Relaxed structures: P-62m TaN(10-10) on C2/m As2Te3(100)

8 cells of TaN(10-10) on 3 of As2Te3(100), with [1-219] along [001]; the film is strained by +2.0% and −1.8% in the plane and +0.1% along its normal. The learned potential PET-MAD placed the film on the substrate, for up to three pairs of terminations. DFT then relaxed up to 6 Å on each side of the interface, with the rest of the substrate held and the rest of the film rigid, and the same atoms of each slab alone.

The interface (48 As, 72 N, 72 Ta and 72 Te atoms), relaxed in r2SCAN+rVV10:
264
Lattice="0 10.0225 0 -12.0649 0 0 0 0 56" pbc="T T F"
Te -10.056 5.13 6.943
Te -6.034 5.13 6.943
Te -2.013 5.13 6.943
As -8.044 6.503 8.143
As -4.022 6.503 8.143
As -0.001 6.503 8.143
Te -8.052 1.828 8.357
Te -4.03 1.828 8.357
Te -0.009 1.828 8.357
As -10.063 3.485 9.483
As -6.042 3.485 9.483
As -2.02 3.485 9.483
Te -10.061 8.779 9.79
Te -6.039 8.779 9.79
Te -2.018 8.779 9.79
Te -8.046 5.363 10.507
Te -4.024 5.363 10.507
Te -0.003 5.363 10.507
As -8.053 0.605 10.818
As -4.031 0.605 10.818
As -0.009 0.605 10.818
Te -10.061 2.265 11.938
Te -6.039 2.265 11.938
Te -2.018 2.265 11.938
As -10.054 7.554 12.113
As -6.032 7.554 12.113
As -2.011 7.554 12.113
Te -8.043 8.959 13.32
Te -4.022 8.959 13.32
Te 0 8.959 13.32
Te -8.043 4.615 14.312
Te -4.022 4.615 14.312
Te 0 4.615 14.312
As -10.054 6.02 15.519
As -6.032 6.02 15.519
As -2.011 6.02 15.519
Te -10.054 1.298 15.695
Te -6.032 1.298 15.695
Te -2.011 1.298 15.695
As -8.043 2.949 16.804
As -4.022 2.949 16.804
As 0 2.949 16.804
Te -8.043 8.182 17.073
Te -4.022 8.182 17.073
Te 0 8.182 17.073
Te -10.054 4.8 17.861
Te -6.032 4.8 17.861
Te -2.011 4.8 17.861
As -10.054 0.011 18.131
As -6.032 0.011 18.131
As -2.011 0.011 18.131
Te -8.043 1.662 19.24
Te -4.022 1.662 19.24
Te 0 1.662 19.24
As -8.043 6.962 19.416
As -4.022 6.962 19.416
As 0 6.962 19.416
Te -10.054 8.367 20.623
Te -6.032 8.367 20.623
Te -2.011 8.367 20.623
Te -10.054 4.023 21.614
Te -6.032 4.023 21.614
Te -2.011 4.023 21.614
As -8.043 5.428 22.822
As -4.022 5.428 22.822
As 0 5.428 22.822
Te -8.043 0.706 22.997
Te -4.022 0.706 22.997
Te 0 0.706 22.997
As -10.054 2.357 24.106
As -6.032 2.357 24.106
As -2.011 2.357 24.106
Te -10.054 7.59 24.376
Te -6.032 7.59 24.376
Te -2.011 7.59 24.376
Te -8.043 4.208 25.164
Te -4.022 4.208 25.164
Te 0 4.208 25.164
As -8.043 9.442 25.434
As -4.022 9.442 25.434
As 0 9.442 25.434
Te -10.054 1.07 26.543
Te -6.032 1.07 26.543
Te -2.011 1.07 26.543
As -10.054 6.37 26.718
As -6.032 6.37 26.718
As -2.011 6.37 26.718
Te -8.043 7.775 27.926
Te -4.022 7.775 27.926
Te 0 7.775 27.926
Te -8.043 3.431 28.917
Te -4.022 3.431 28.917
Te 0 3.431 28.917
As -10.093 4.879 29.806
Te -1.957 0.168 30.007
Te -6.195 0.216 30.125
As -2.336 5.16 30.217
As -6.422 5.237 30.34
Te -10.119 0.205 30.515
As -4.363 1.931 31.09
As -0.066 1.986 31.158
As -8.14 1.988 31.422
Te -4.055 6.84 31.569
Te -8.129 6.996 31.63
Te -0.176 7.016 31.699
As -2.199 8.663 32.166
Te -10.035 3.866 32.329
Te -6.047 3.666 32.427
As -6.34 8.765 32.391
Te -2.165 3.675 32.493
As -10.243 9.6 33.187
As -0.626 5.438 33.792
Te -7.813 0.483 33.889
Te -11.602 1.439 34.625
Te -4.394 0.637 34.867
Te -2.63 6.704 34.883
Te -6.992 6.179 34.973
As -8.629 3.307 35.261
As -2.324 3.219 35.477
Te -11.09 7.895 35.454
Ta -10.162 2.485 37.103
Ta -8.553 5.008 37.131
Ta -11.691 10.019 37.119
Ta -4.093 2.46 37.153
Ta -2.651 5.023 37.205
Ta -7.072 7.512 37.233
Ta -1.194 7.533 37.177
Ta -5.584 9.996 37.193
N -7.251 0.88 37.315
N -1.293 0.881 37.322
N -5.741 3.422 37.315
N -11.785 3.453 37.301
N -10.239 5.859 37.341
N -8.723 8.44 37.335
N -2.841 8.486 37.349
N -4.34 5.951 37.356
Ta -6.993 2.426 38.632
Ta -0.982 2.445 38.642
Ta -10.001 7.455 38.639
Ta -11.52 4.95 38.652
Ta -5.479 4.929 38.688
Ta -4.001 7.448 38.712
Ta -8.503 9.958 38.677
Ta -2.485 9.957 38.706
N -9.193 1.974 38.875
N -3.161 1.972 38.921
N -7.677 4.463 38.909
N -1.645 4.472 38.923
N -0.143 6.979 38.89
N -10.699 9.488 38.88
N -6.162 6.965 38.976
N -4.666 9.489 38.957
N -11.422 3.219 39.946
N -6.898 0.726 39.968
N -0.853 0.723 39.958
N -5.388 3.208 39.967
N -9.908 5.734 39.958
N -3.869 5.722 39.986
N -8.415 8.226 39.97
N -2.36 8.229 39.98
Ta -10.808 1.198 40.155
Ta -4.782 1.198 40.2
Ta -9.294 3.697 40.171
Ta -3.261 3.701 40.193
Ta -7.795 6.206 40.193
Ta -1.747 6.204 40.183
Ta -6.29 8.718 40.207
Ta -0.234 8.71 40.172
Ta -7.784 1.202 41.703
Ta -1.743 1.196 41.701
N -9.565 2.172 41.682
N -3.524 2.169 41.697
Ta -6.276 3.699 41.704
Ta -0.232 3.701 41.696
N -8.056 4.672 41.69
N -2.011 4.674 41.696
Ta -10.793 6.208 41.7
Ta -4.768 6.205 41.712
N -6.55 7.178 41.703
N -0.505 7.183 41.69
Ta -9.294 8.713 41.705
Ta -3.253 8.717 41.709
N -11.068 9.693 41.685
N -5.035 9.692 41.702
Ta -10.787 1.186 43.189
Ta -4.754 1.186 43.189
Ta -9.279 3.691 43.189
Ta -3.246 3.691 43.189
Ta -7.771 6.197 43.189
Ta -1.738 6.197 43.189
Ta -6.263 8.703 43.189
Ta -0.23 8.703 43.189
N -6.888 0.708 43.46
N -0.855 0.708 43.46
N -11.412 3.213 43.46
N -5.38 3.213 43.46
N -9.904 5.719 43.46
N -3.871 5.719 43.46
N -8.396 8.225 43.46
N -2.363 8.225 43.46
N -9.149 1.961 44.424
N -3.117 1.961 44.424
N -7.641 4.466 44.424
N -1.609 4.466 44.424
N -6.133 6.972 44.424
N -0.101 6.972 44.424
N -10.658 9.477 44.424
N -4.625 9.477 44.424
Ta -7.02 2.448 44.702
Ta -0.987 2.448 44.702
Ta -11.544 4.954 44.702
Ta -5.511 4.954 44.702
Ta -10.036 7.459 44.702
Ta -4.003 7.459 44.702
Ta -8.528 9.965 44.702
Ta -2.495 9.965 44.702
N -7.295 0.928 46.213
N -1.262 0.928 46.213
Ta -10.036 2.447 46.179
Ta -4.004 2.447 46.179
N -11.819 3.433 46.213
N -5.787 3.433 46.213
Ta -8.528 4.953 46.179
Ta -2.495 4.953 46.179
N -10.311 5.939 46.213
N -4.279 5.939 46.213
Ta -7.02 7.458 46.179
Ta -0.987 7.458 46.179
N -8.803 8.444 46.213
N -2.771 8.444 46.213
Ta -11.544 9.964 46.179
Ta -5.512 9.964 46.179
Ta -7.07 2.474 47.705
Ta -1.037 2.474 47.705
Ta -11.594 4.979 47.705
Ta -5.561 4.979 47.705
Ta -10.086 7.485 47.705
Ta -4.053 7.485 47.705
Ta -8.578 9.991 47.705
Ta -2.545 9.991 47.705
N -9.207 1.98 48.047
N -3.175 1.98 48.047
N -7.699 4.486 48.047
N -1.666 4.486 48.047
N -6.191 6.991 48.047
N -0.158 6.991 48.047
N -10.715 9.497 48.047
N -4.683 9.497 48.047
N -6.972 0.776 48.999
N -0.94 0.776 48.999
Ta -11 1.306 48.97
Ta -4.968 1.306 48.97
N -11.496 3.282 48.999
N -5.464 3.282 48.999
Ta -9.492 3.812 48.97
Ta -3.46 3.812 48.97
N -9.988 5.787 48.999
N -3.956 5.787 48.999
Ta -7.984 6.317 48.97
Ta -1.951 6.317 48.97
N -8.48 8.293 48.999
N -2.448 8.293 48.999
Ta -6.476 8.823 48.97
Ta -0.443 8.823 48.97

The strained slab of P-62m TaN(10-10) alone (72 N and 72 Ta atoms), relaxed in r2SCAN+rVV10:
144
Lattice="0 10.0225 0 -12.0649 0 0 0 0 25.6" pbc="T T F"
Ta -11.655 0.039 6.945
Ta -5.623 0.039 6.945
Ta -10.147 2.545 6.945
Ta -4.115 2.545 6.945
Ta -8.639 5.05 6.945
Ta -2.607 5.05 6.945
Ta -7.131 7.556 6.945
Ta -1.099 7.556 6.945
N -7.298 0.955 7.011
N -1.266 0.955 7.011
N -11.823 3.461 7.011
N -5.791 3.461 7.011
N -10.315 5.966 7.011
N -4.282 5.966 7.011
N -8.807 8.472 7.011
N -2.775 8.472 7.011
Ta -7.032 2.484 8.382
Ta -1 2.484 8.382
Ta -11.557 4.99 8.382
Ta -5.524 4.99 8.382
Ta -10.049 7.495 8.382
Ta -4.016 7.495 8.382
Ta -8.54 10.001 8.382
Ta -2.508 10.001 8.382
N -9.22 2.019 8.647
N -3.187 2.019 8.647
N -7.712 4.525 8.647
N -1.679 4.525 8.647
N -6.204 7.031 8.647
N -0.171 7.031 8.647
N -10.728 9.536 8.647
N -4.696 9.536 8.647
N -6.928 0.764 9.685
N -0.895 0.764 9.685
N -11.452 3.269 9.685
N -5.419 3.269 9.685
N -9.944 5.775 9.685
N -3.911 5.775 9.685
N -8.436 8.281 9.685
N -2.403 8.281 9.685
Ta -10.837 1.248 9.917
Ta -4.804 1.248 9.917
Ta -9.328 3.754 9.917
Ta -3.296 3.754 9.917
Ta -7.82 6.26 9.917
Ta -1.788 6.26 9.917
Ta -6.312 8.765 9.917
Ta -0.28 8.765 9.917
Ta -7.815 1.249 11.427
Ta -1.783 1.249 11.427
N -9.597 2.224 11.419
N -3.564 2.224 11.419
Ta -6.307 3.754 11.427
Ta -0.275 3.754 11.427
N -8.089 4.73 11.419
N -2.056 4.73 11.419
Ta -10.832 6.26 11.427
Ta -4.799 6.26 11.427
N -6.58 7.236 11.419
N -0.548 7.236 11.419
Ta -9.323 8.766 11.427
Ta -3.291 8.766 11.427
N -11.105 9.741 11.419
N -5.072 9.741 11.419
Ta -10.827 1.24 12.914
Ta -4.795 1.24 12.914
Ta -9.319 3.746 12.914
Ta -3.287 3.746 12.914
Ta -7.811 6.252 12.914
Ta -1.778 6.252 12.914
Ta -6.303 8.757 12.914
Ta -0.27 8.757 12.914
N -6.928 0.762 13.185
N -0.895 0.762 13.185
N -11.452 3.268 13.185
N -5.42 3.268 13.185
N -9.944 5.774 13.185
N -3.912 5.774 13.185
N -8.436 8.279 13.185
N -2.404 8.279 13.185
N -9.19 2.015 14.149
N -3.157 2.015 14.149
N -7.682 4.521 14.149
N -1.649 4.521 14.149
N -6.173 7.027 14.149
N -0.141 7.027 14.149
N -10.698 9.532 14.149
N -4.665 9.532 14.149
Ta -7.06 2.503 14.427
Ta -1.028 2.503 14.427
Ta -11.584 5.008 14.427
Ta -5.552 5.008 14.427
Ta -10.076 7.514 14.427
Ta -4.044 7.514 14.427
Ta -8.568 10.02 14.427
Ta -2.536 10.02 14.427
N -7.335 0.982 15.938
N -1.303 0.982 15.938
Ta -10.076 2.502 15.905
Ta -4.044 2.502 15.905
N -11.86 3.488 15.938
N -5.827 3.488 15.938
Ta -8.568 5.007 15.905
Ta -2.536 5.007 15.905
N -10.351 5.994 15.938
N -4.319 5.994 15.938
Ta -7.06 7.513 15.905
Ta -1.028 7.513 15.905
N -8.843 8.499 15.938
N -2.811 8.499 15.938
Ta -11.585 10.019 15.905
Ta -5.552 10.019 15.905
Ta -8.618 0.023 17.43
Ta -2.586 0.023 17.43
Ta -7.11 2.529 17.43
Ta -1.077 2.529 17.43
Ta -11.634 5.034 17.43
Ta -5.602 5.034 17.43
Ta -10.126 7.54 17.43
Ta -4.094 7.54 17.43
N -9.247 2.035 17.772
N -3.215 2.035 17.772
N -7.739 4.541 17.772
N -1.707 4.541 17.772
N -6.231 7.046 17.772
N -0.199 7.046 17.772
N -10.755 9.552 17.772
N -4.723 9.552 17.772
N -7.012 0.831 18.724
N -0.98 0.831 18.724
Ta -11.04 1.361 18.695
Ta -5.008 1.361 18.695
N -11.537 3.337 18.724
N -5.504 3.337 18.724
Ta -9.532 3.866 18.695
Ta -3.5 3.866 18.695
N -10.029 5.842 18.724
N -3.996 5.842 18.724
Ta -8.024 6.372 18.695
Ta -1.992 6.372 18.695
N -8.521 8.348 18.724
N -2.488 8.348 18.724
Ta -6.516 8.877 18.695
Ta -0.484 8.877 18.695

The interface (48 As, 72 N, 72 Ta and 72 Te atoms), relaxed in r2SCAN+rVV10:
264
Lattice="0 10.0225 0 -12.0649 0 0 0 0 56" pbc="T T F"
Te -10.056 5.13 6.546
Te -6.034 5.13 6.546
Te -2.013 5.13 6.546
As -8.044 6.503 7.745
As -4.022 6.503 7.745
As -0.001 6.503 7.745
Te -8.052 1.828 7.959
Te -4.03 1.828 7.959
Te -0.009 1.828 7.959
As -10.063 3.485 9.085
As -6.042 3.485 9.085
As -2.02 3.485 9.085
Te -10.061 8.779 9.393
Te -6.039 8.779 9.393
Te -2.018 8.779 9.393
Te -8.046 5.363 10.11
Te -4.024 5.363 10.11
Te -0.003 5.363 10.11
As -8.053 0.605 10.421
As -4.031 0.605 10.421
As -0.009 0.605 10.421
Te -10.061 2.265 11.54
Te -6.039 2.265 11.54
Te -2.018 2.265 11.54
As -10.054 7.554 11.716
As -6.032 7.554 11.716
As -2.011 7.554 11.716
Te -8.043 8.959 12.923
Te -4.022 8.959 12.923
Te 0 8.959 12.923
Te -8.043 4.615 13.915
Te -4.022 4.615 13.915
Te 0 4.615 13.915
As -10.054 6.02 15.122
As -6.032 6.02 15.122
As -2.011 6.02 15.122
Te -10.054 1.298 15.297
Te -6.032 1.298 15.297
Te -2.011 1.298 15.297
As -8.043 2.949 16.406
As -4.022 2.949 16.406
As 0 2.949 16.406
Te -8.043 8.182 16.676
Te -4.022 8.182 16.676
Te 0 8.182 16.676
Te -10.054 4.8 17.464
Te -6.032 4.8 17.464
Te -2.011 4.8 17.464
As -10.054 0.011 17.734
As -6.032 0.011 17.734
As -2.011 0.011 17.734
Te -8.043 1.662 18.843
Te -4.022 1.662 18.843
Te 0 1.662 18.843
As -8.043 6.962 19.019
As -4.022 6.962 19.019
As 0 6.962 19.019
Te -10.054 8.367 20.226
Te -6.032 8.367 20.226
Te -2.011 8.367 20.226
Te -10.054 4.023 21.217
Te -6.032 4.023 21.217
Te -2.011 4.023 21.217
As -8.043 5.428 22.424
As -4.022 5.428 22.424
As 0 5.428 22.424
Te -8.043 0.706 22.6
Te -4.022 0.706 22.6
Te 0 0.706 22.6
As -10.054 2.357 23.709
As -6.032 2.357 23.709
As -2.011 2.357 23.709
Te -10.054 7.59 23.979
Te -6.032 7.59 23.979
Te -2.011 7.59 23.979
Te -8.043 4.208 24.767
Te -4.022 4.208 24.767
Te 0 4.208 24.767
As -8.043 9.442 25.036
As -4.022 9.442 25.036
As 0 9.442 25.036
Te -10.054 1.07 26.146
Te -6.032 1.07 26.146
Te -2.011 1.07 26.146
As -10.054 6.37 26.321
As -6.032 6.37 26.321
As -2.011 6.37 26.321
Te -8.043 7.775 27.529
Te -4.022 7.775 27.529
Te 0 7.775 27.529
Te -8.043 3.431 28.52
Te -4.022 3.431 28.52
Te 0 3.431 28.52
As -10.054 4.924 29.438
As -6.027 4.906 29.518
Te -2.014 0.331 29.743
Te -9.918 0.262 29.941
Te -6.076 0.311 29.915
As -2.036 5.576 30.416
As -3.97 2.082 30.79
As -0.111 2.139 30.819
As -8.064 2.126 31.022
Te -0.171 7.161 31.542
Te -3.866 7.123 31.714
Te -7.903 7.425 31.652
Te -10.045 3.946 31.859
Te -5.978 3.93 31.955
As -2.009 8.956 32.091
Te -1.949 3.701 32.214
As -9.871 9.219 32.33
As -6.152 9.306 32.354
Te -8.112 0.866 33.52
As -7.772 6.026 34.073
Te -10.316 6.066 34.765
Te -11.459 1.459 35.085
Te -4.888 1.26 35.249
Te -1.698 6.923 35.215
As -3.692 4.246 35.297
Te -6.39 7.965 35.359
As -8.872 3.945 35.714
Ta -6.446 0.77 37.429
Ta -10.965 3.209 37.411
Ta -4.937 3.256 37.388
Ta -3.458 5.704 37.375
Ta -0.463 0.768 37.458
Ta -9.528 5.706 37.485
Ta -2.009 8.225 37.489
Ta -8.006 8.276 37.525
N -8.49 0.233 37.682
N -2.479 0.222 37.693
N -7.026 2.724 37.669
N -11.545 5.169 37.717
N -5.498 5.218 37.747
N -3.998 7.731 37.734
N -9.994 7.772 37.71
N -0.978 2.708 37.754
N -10.784 1.45 38.549
N -7.771 6.45 38.544
N -0.231 8.951 38.509
N -4.753 1.461 38.559
N -9.298 3.939 38.62
N -3.252 3.96 38.566
N -1.737 6.443 38.563
N -6.238 8.988 38.552
Ta -8.671 1.944 38.899
Ta -2.646 1.946 38.902
Ta -7.156 4.449 38.881
Ta -1.12 4.438 38.898
Ta -11.685 6.955 38.894
Ta -5.639 6.95 38.894
Ta -10.197 9.47 38.894
Ta -4.145 9.474 38.91
Ta -11.699 1.943 40.334
Ta -5.66 1.947 40.339
Ta -4.157 4.454 40.342
Ta -8.68 6.956 40.344
Ta -2.643 6.957 40.342
Ta -7.162 9.462 40.336
Ta -1.133 9.457 40.334
N -8.958 0.421 40.39
N -2.916 0.428 40.398
N -7.443 2.935 40.386
N -1.421 2.932 40.403
Ta -10.193 4.45 40.367
N -11.976 5.441 40.393
N -5.942 5.44 40.398
N -10.469 7.945 40.393
N -4.428 7.944 40.399
Ta -8.695 1.957 41.871
Ta -2.664 1.96 41.88
Ta -7.189 4.466 41.873
Ta -1.158 4.466 41.879
Ta -11.713 6.972 41.874
Ta -5.683 6.972 41.876
Ta -10.205 9.478 41.874
Ta -4.172 9.478 41.878
N -10.833 1.47 42.129
N -4.8 1.472 42.132
N -9.32 3.972 42.143
N -3.292 3.976 42.135
N -7.817 6.483 42.134
N -1.784 6.482 42.133
N -6.308 8.989 42.132
N -0.275 8.988 42.129
N -8.565 0.221 43.103
N -2.533 0.221 43.103
N -7.057 2.727 43.103
N -1.025 2.727 43.103
N -11.582 5.232 43.103
N -5.549 5.232 43.103
N -10.074 7.738 43.103
N -4.041 7.738 43.103
Ta -6.434 0.7 43.373
Ta -0.402 0.7 43.373
Ta -10.958 3.205 43.373
Ta -4.926 3.205 43.373
Ta -9.45 5.711 43.373
Ta -3.418 5.711 43.373
Ta -7.942 8.216 43.373
Ta -1.91 8.216 43.373
Ta -9.462 0.71 44.86
Ta -3.429 0.71 44.86
N -11.227 1.682 44.884
N -5.195 1.682 44.884
Ta -7.953 3.215 44.86
Ta -1.921 3.215 44.86
N -9.719 4.188 44.884
N -3.687 4.188 44.884
Ta -6.445 5.721 44.86
Ta -0.413 5.721 44.86
N -8.211 6.694 44.884
N -2.179 6.694 44.884
Ta -10.97 8.226 44.86
Ta -4.937 8.226 44.86
N -6.703 9.199 44.884
N -0.67 9.199 44.884
Ta -6.45 0.714 46.375
Ta -0.417 0.714 46.375
Ta -10.974 3.219 46.375
Ta -4.942 3.219 46.375
Ta -9.466 5.725 46.375
Ta -3.434 5.725 46.375
Ta -7.958 8.23 46.375
Ta -1.925 8.23 46.375
N -8.586 0.232 46.601
N -2.554 0.232 46.601
N -7.078 2.738 46.601
N -1.046 2.738 46.601
N -11.602 5.244 46.601
N -5.57 5.244 46.601
N -10.094 7.749 46.601
N -4.062 7.749 46.601
N -10.873 1.5 47.688
N -4.84 1.5 47.688
N -9.364 4.005 47.688
N -3.332 4.005 47.688
N -7.856 6.511 47.688
N -1.824 6.511 47.688
N -6.348 9.016 47.688
N -0.316 9.016 47.688
Ta -8.666 1.946 47.907
Ta -2.634 1.946 47.907
Ta -7.158 4.452 47.907
Ta -1.125 4.452 47.907
Ta -11.682 6.958 47.907
Ta -5.65 6.958 47.907
Ta -10.174 9.463 47.907
Ta -4.142 9.463 47.907
N -8.877 0.381 49.263
N -2.845 0.381 49.263
N -7.369 2.887 49.263
N -1.337 2.887 49.263
N -11.893 5.392 49.263
N -5.861 5.392 49.263
N -10.385 7.898 49.263
N -4.353 7.898 49.263
Ta -11.745 1.997 49.41
Ta -5.713 1.997 49.41
Ta -10.237 4.503 49.41
Ta -4.205 4.503 49.41
Ta -8.729 7.008 49.41
Ta -2.697 7.008 49.41
Ta -7.221 9.514 49.41
Ta -1.189 9.514 49.41

The strained slab of P-62m TaN(10-10) alone (72 N and 72 Ta atoms), relaxed in r2SCAN+rVV10:
144
Lattice="0 10.0225 0 -12.0649 0 0 0 0 25.6" pbc="T T F"
Ta -6.662 0.765 6.864
Ta -0.629 0.765 6.864
Ta -11.186 3.27 6.864
Ta -5.154 3.27 6.864
Ta -9.678 5.776 6.864
Ta -3.646 5.776 6.864
Ta -8.17 8.282 6.864
Ta -2.138 8.282 6.864
N -8.668 0.234 6.984
N -2.636 0.234 6.984
N -7.16 2.74 6.984
N -1.128 2.74 6.984
N -11.684 5.245 6.984
N -5.652 5.245 6.984
N -10.176 7.751 6.984
N -4.144 7.751 6.984
N -10.926 1.454 7.85
N -4.894 1.454 7.849
N -9.418 3.96 7.85
N -3.386 3.96 7.85
N -7.91 6.465 7.85
N -1.878 6.465 7.85
N -6.402 8.971 7.849
N -0.37 8.971 7.85
Ta -8.825 1.965 8.214
Ta -2.793 1.965 8.214
Ta -7.317 4.471 8.214
Ta -1.284 4.471 8.214
Ta -11.841 6.977 8.214
Ta -5.809 6.977 8.214
Ta -10.333 9.482 8.214
Ta -4.301 9.482 8.214
N -9.078 0.427 9.701
N -3.045 0.427 9.701
Ta -11.819 1.952 9.671
Ta -5.786 1.952 9.671
N -7.57 2.932 9.701
N -1.537 2.932 9.701
Ta -10.311 4.458 9.671
Ta -4.278 4.458 9.671
N -6.061 5.438 9.701
N -0.029 5.438 9.701
Ta -8.803 6.964 9.671
Ta -2.77 6.964 9.671
N -10.586 7.944 9.701
N -4.553 7.944 9.701
Ta -7.294 9.469 9.671
Ta -1.262 9.469 9.671
Ta -8.817 1.959 11.197
Ta -2.784 1.959 11.197
Ta -7.309 4.465 11.197
Ta -1.276 4.465 11.197
Ta -11.833 6.97 11.197
Ta -5.801 6.97 11.197
Ta -10.325 9.476 11.197
Ta -4.292 9.476 11.197
N -10.949 1.47 11.449
N -4.916 1.47 11.449
N -9.441 3.975 11.449
N -3.408 3.975 11.449
N -7.932 6.481 11.449
N -1.9 6.481 11.449
N -6.424 8.986 11.449
N -0.392 8.986 11.449
N -8.686 0.221 12.421
N -2.653 0.221 12.421
N -7.178 2.727 12.421
N -1.145 2.727 12.421
N -11.702 5.232 12.421
N -5.67 5.232 12.421
N -10.194 7.738 12.421
N -4.162 7.738 12.421
Ta -6.554 0.7 12.691
Ta -0.522 0.7 12.691
Ta -11.079 3.205 12.691
Ta -5.046 3.205 12.691
Ta -9.571 5.711 12.691
Ta -3.538 5.711 12.691
Ta -8.063 8.216 12.691
Ta -2.03 8.216 12.691
Ta -9.582 0.71 14.178
Ta -3.55 0.71 14.178
N -11.348 1.682 14.202
N -5.315 1.682 14.202
Ta -8.074 3.215 14.178
Ta -2.041 3.215 14.178
N -9.839 4.188 14.202
N -3.807 4.188 14.202
Ta -6.566 5.721 14.178
Ta -0.533 5.721 14.178
N -8.331 6.694 14.202
N -2.299 6.694 14.202
Ta -11.09 8.226 14.178
Ta -5.058 8.226 14.178
N -6.823 9.199 14.202
N -0.791 9.199 14.202
Ta -6.57 0.714 15.694
Ta -0.538 0.714 15.694
Ta -11.095 3.219 15.694
Ta -5.062 3.219 15.694
Ta -9.586 5.725 15.694
Ta -3.554 5.725 15.694
Ta -8.078 8.23 15.694
Ta -2.046 8.23 15.694
N -8.707 0.232 15.92
N -2.674 0.232 15.92
N -7.199 2.738 15.92
N -1.166 2.738 15.92
N -11.723 5.244 15.92
N -5.69 5.244 15.92
N -10.215 7.749 15.92
N -4.182 7.749 15.92
N -10.993 1.5 17.006
N -4.96 1.5 17.006
N -9.485 4.005 17.006
N -3.452 4.005 17.006
N -7.977 6.511 17.006
N -1.944 6.511 17.006
N -6.469 9.016 17.006
N -0.436 9.016 17.006
Ta -8.787 1.946 17.226
Ta -2.754 1.946 17.226
Ta -7.278 4.452 17.226
Ta -1.246 4.452 17.226
Ta -11.803 6.958 17.226
Ta -5.77 6.958 17.226
Ta -10.295 9.463 17.226
Ta -4.262 9.463 17.226
N -8.998 0.381 18.581
N -2.965 0.381 18.581
N -7.489 2.887 18.581
N -1.457 2.887 18.581
N -12.014 5.392 18.581
N -5.981 5.392 18.581
N -10.506 7.898 18.581
N -4.473 7.898 18.581
Ta -11.866 1.997 18.729
Ta -5.833 1.997 18.729
Ta -10.358 4.503 18.729
Ta -4.325 4.503 18.729
Ta -8.85 7.008 18.729
Ta -2.817 7.008 18.729
Ta -7.342 9.514 18.729
Ta -1.309 9.514 18.729
